Relaxed surfaces of CaPdSn (Pnma)

Miller indices refer to the conventional cell with roughly a = 7.4 Å, b = 4.6 Å, c = 8.0 Å. A slab's termination, or an adsorbate's site, needn't be the most stable one. Unless it was free, the lattice is the bulk crystal's, which may come from another functional.

A (101) slab (8 Ca, 8 Pd and 8 Sn atoms), relaxed in r2SCAN:
24
Lattice="4.6366 0 0 0 10.8466 0 0 0 24.0025" pbc="T T F"
Ca 3.477 10.082 7.602
Ca 1.159 4.811 7.735
Pd 1.159 7.937 7.933
Sn 3.477 2.506 7.957
Pd 1.159 1.333 8.668
Sn 3.477 7.014 8.693
Pd 3.477 4.561 9.819
Sn 1.159 9.749 9.868
Sn 1.159 3.32 10.625
Ca 3.477 1.031 10.899
Pd 3.477 8.789 10.959
Ca 1.159 6.637 11.065
Ca 3.477 4.21 12.937
Pd 1.159 2.057 13.043
Ca 1.159 9.816 13.103
Sn 3.477 7.526 13.378
Sn 3.477 1.098 14.135
Pd 1.159 6.286 14.184
Sn 1.159 3.833 15.309
Pd 3.477 9.514 15.334
Sn 1.159 8.341 16.046
Pd 3.477 2.909 16.069
Ca 3.477 6.035 16.267
Ca 1.159 0.765 16.401

A (210) slab (16 Ca, 16 Pd and 16 Sn atoms), relaxed in r2SCAN:
48
Lattice="7.9672 0 0 0 11.8391 0 0 0 25.6077" pbc="T T F"
Pd 1.042 0.538 8.014
Ca 2.492 3.075 7.957
Pd 2.942 6.458 8.014
Ca 1.492 8.995 7.957
Sn 0.443 5.653 8.274
Sn 3.54 11.572 8.274
Sn 7.312 2.554 8.619
Sn 4.639 8.474 8.619
Ca 5.408 5.213 9.092
Ca 6.542 11.133 9.092
Pd 4.815 1.892 9.422
Pd 7.136 7.811 9.422
Pd 0.865 3.999 10.498
Pd 3.119 9.919 10.498
Ca 1.472 0.832 10.804
Ca 2.512 6.752 10.804
Sn 3.405 3.494 11.127
Sn 0.579 9.414 11.127
Sn 4.555 0.146 11.564
Sn 7.395 6.065 11.564
Ca 6.476 2.812 11.938
Ca 5.475 8.731 11.938
Pd 4.831 5.496 12.32
Pd 7.12 11.415 12.32
Pd 3.136 1.768 13.288
Pd 0.847 7.687 13.288
Ca 1.491 4.451 13.67
Ca 2.492 10.371 13.67
Sn 0.572 1.198 14.044
Sn 3.412 7.118 14.044
Sn 4.562 3.769 14.481
Sn 7.389 9.689 14.481
Ca 5.455 0.512 14.803
Ca 6.496 6.431 14.803
Pd 7.102 3.264 15.11
Pd 4.849 9.184 15.11
Pd 3.152 5.372 16.186
Pd 0.831 11.291 16.186
Ca 2.559 2.05 16.516
Ca 1.425 7.97 16.516
Sn 0.656 4.709 16.989
Sn 3.328 10.628 16.989
Sn 7.524 1.611 17.334
Sn 4.427 7.53 17.334
Pd 5.026 0.805 17.593
Pd 6.925 6.725 17.593
Ca 5.475 4.188 17.651
Ca 6.475 10.108 17.651

A (100) slab (8 Ca, 8 Pd and 8 Sn atoms), relaxed in r2SCAN with the first 9 atoms held:
24
Lattice="4.6366 0 0 0 7.9672 0 0 0 28.631" pbc="T T F"
Pd 3.477 4.811 11.461
Pd 1.159 0.827 12.098
Sn 3.477 7.37 12.369
Ca 3.477 2.482 13.479
Ca 1.159 5.485 13.761
Sn 1.159 0.597 14.87
Pd 3.477 7.14 15.141
Pd 1.159 3.156 15.778
Sn 3.477 4.581 16.049
Sn 1.159 0.699 7.577
Pd 3.477 7.254 8.049
Pd 1.159 3.213 8.536
Sn 3.477 4.583 8.57
Ca 3.477 1.561 9.828
Ca 1.159 6.475 10.049
Sn 1.159 3.406 11.205
Ca 3.477 1.493 17.14
Ca 1.159 6.405 17.374
Sn 1.159 3.323 18.635
Pd 3.477 4.699 18.902
Pd 1.159 0.735 19.412
Sn 3.477 7.323 19.612
Ca 3.477 2.255 20.69
Ca 1.159 5.726 20.868

A (201) slab (16 Ca, 16 Pd and 16 Sn atoms), relaxed in r2SCAN:
48
Lattice="4.6366 0 0 0 17.5521 0 0 0 27.8141" pbc="T T F"
Sn 3.477 3.59 7.542
Pd 1.159 2.422 8.034
Ca 1.159 5.886 8.052
Sn 1.159 17.312 8.064
Ca 1.159 14.203 8.352
Pd 3.477 16.044 8.925
Pd 1.159 8.781 9.182
Ca 3.477 10.871 9.53
Sn 3.477 7.674 9.625
Ca 3.477 1.323 9.833
Pd 3.477 5.029 9.966
Sn 1.159 3.639 10.421
Sn 3.477 13.977 10.662
Pd 1.159 12.59 10.978
Ca 1.159 16.256 11.298
Sn 1.159 9.925 11.592
Ca 1.159 6.633 11.77
Pd 1.159 1.635 12.246
Pd 3.477 8.696 12.33
Ca 3.477 3.755 12.799
Sn 3.477 0.437 12.997
Ca 3.477 11.698 13.115
Pd 3.477 15.249 13.193
Sn 1.159 13.888 13.556
Sn 3.477 6.751 14.258
Pd 1.159 5.389 14.621
Ca 1.159 8.94 14.699
Sn 1.159 2.65 14.817
Ca 1.159 16.883 15.015
Pd 1.159 11.943 15.484
Pd 3.477 1.451 15.568
Ca 3.477 14.005 16.044
Sn 3.477 10.713 16.222
Ca 3.477 4.383 16.516
Pd 3.477 8.049 16.836
Sn 1.159 6.661 17.152
Sn 3.477 16.999 17.393
Pd 1.159 15.61 17.848
Ca 1.159 1.764 17.981
Sn 1.159 12.965 18.189
Ca 1.159 9.767 18.285
Pd 3.477 11.858 18.632
Pd 1.159 4.595 18.89
Ca 3.477 6.436 19.462
Pd 3.477 0.665 19.78
Sn 3.477 3.326 19.75
Ca 3.477 14.752 19.762
Sn 1.159 17.049 20.272
